Relaxed surfaces of ZnSnO3 (R-3)

Miller indices refer to the conventional cell with roughly a = 5.3 Å, c = 14.1 Å. A slab's termination, or an adsorbate's site, needn't be the most stable one. Unless it was free, the lattice is the bulk crystal's, which may come from another functional.

A (0001) slab (18 O, 6 Sn and 6 Zn atoms), relaxed in r2SCAN+rVV10:
30
Lattice="5.2887 0 0 -2.6443 4.5801 0 0 0 27.3869" pbc="T T F"
Zn 0 0 7.705
O 1.872 0.062 7.88
O 4.299 1.59 7.88
O 1.763 2.928 7.88
Sn 0 3.053 8.853
Sn 2.644 1.527 9.133
O 0.86 1.662 10.164
O -1.635 3.005 10.164
O 0.775 4.494 10.164
Zn 0 0 10.95
Zn 0 3.053 11.815
O 1.592 0.022 12.557
O 4.473 1.368 12.557
O 1.867 3.19 12.557
Sn 2.644 1.527 13.429
Sn 0 0 13.958
O 3.46 0.159 14.83
O 1.052 1.505 14.83
O 3.421 2.917 14.83
Zn 0 3.053 15.572
Zn 2.644 1.527 16.437
O -0.775 1.613 17.223
O 1.635 3.102 17.223
O -0.86 4.445 17.223
Sn 0 0 18.254
Sn 0 3.053 18.534
O 0.773 1.464 19.506
O -1.763 3.179 19.506
O 0.99 4.517 19.506
Zn 2.644 1.527 19.682

A (0001) slab (30 O, 10 Sn and 10 Zn atoms), relaxed in r2SCAN+rVV10 with the first 20 atoms held:
50
Lattice="5.2887 0 0 -2.6443 4.5801 0 0 0 36.7086" pbc="T T F"
Sn 0 0 13.936
O 3.471 0.16 14.837
O 1.047 1.494 14.837
O 3.415 2.926 14.837
Zn 0 3.053 15.586
Zn 2.644 1.527 16.462
O -0.77 1.654 17.211
O 1.597 3.086 17.211
O -0.827 4.42 17.211
Sn 0 0 18.111
Sn 0 3.053 18.597
O 0.77 1.399 19.498
O -1.818 3.213 19.498
O 1.047 4.548 19.498
Zn 2.644 1.527 20.247
Zn 0 0 21.123
O 1.874 0.127 21.872
O 4.242 1.559 21.872
O 1.818 2.894 21.872
Sn 0 3.053 22.772
Zn 0 0 7.699
O 1.872 0.063 7.874
O 4.298 1.59 7.874
O 1.763 2.928 7.874
Sn 0 3.053 8.846
Sn 2.644 1.527 9.128
O 0.859 1.661 10.157
O -1.635 3.006 10.157
O 0.776 4.493 10.157
Zn 0 0 10.939
Zn 0 3.053 11.81
O 1.597 0.026 12.552
O 4.468 1.371 12.552
O 1.868 3.184 12.552
Sn 2.644 1.527 13.445
Sn 2.644 1.527 23.264
O 0.821 1.683 24.156
O -1.597 3.028 24.156
O 0.776 4.45 24.156
Zn 0 0 24.899
Zn 0 3.053 25.769
O 1.635 0.048 26.552
O 4.43 1.392 26.552
O 1.868 3.14 26.552
Sn 2.644 1.527 27.581
Sn 0 0 27.863
O 3.526 0.126 28.834
O 0.99 1.464 28.834
O 3.417 2.991 28.834
Zn 0 3.053 29.01
